Relaxed crystal structures

ScSbO4 (P21/c), relaxed in r2SCAN:
{"group": "P2_1/c", "cell": {"a": 5.707, "b": 4.73, "c": 5.655, "beta": 111.65}, "sites": [["Sc", "2a", 0, 0, 0], ["Sb", "2d", 0.5, 0, 0.5], ["O", "4e", 0.1703, 0.1799, 0.3637], ["O", "4e", 0.3567, 0.7117, 0.6684]]}
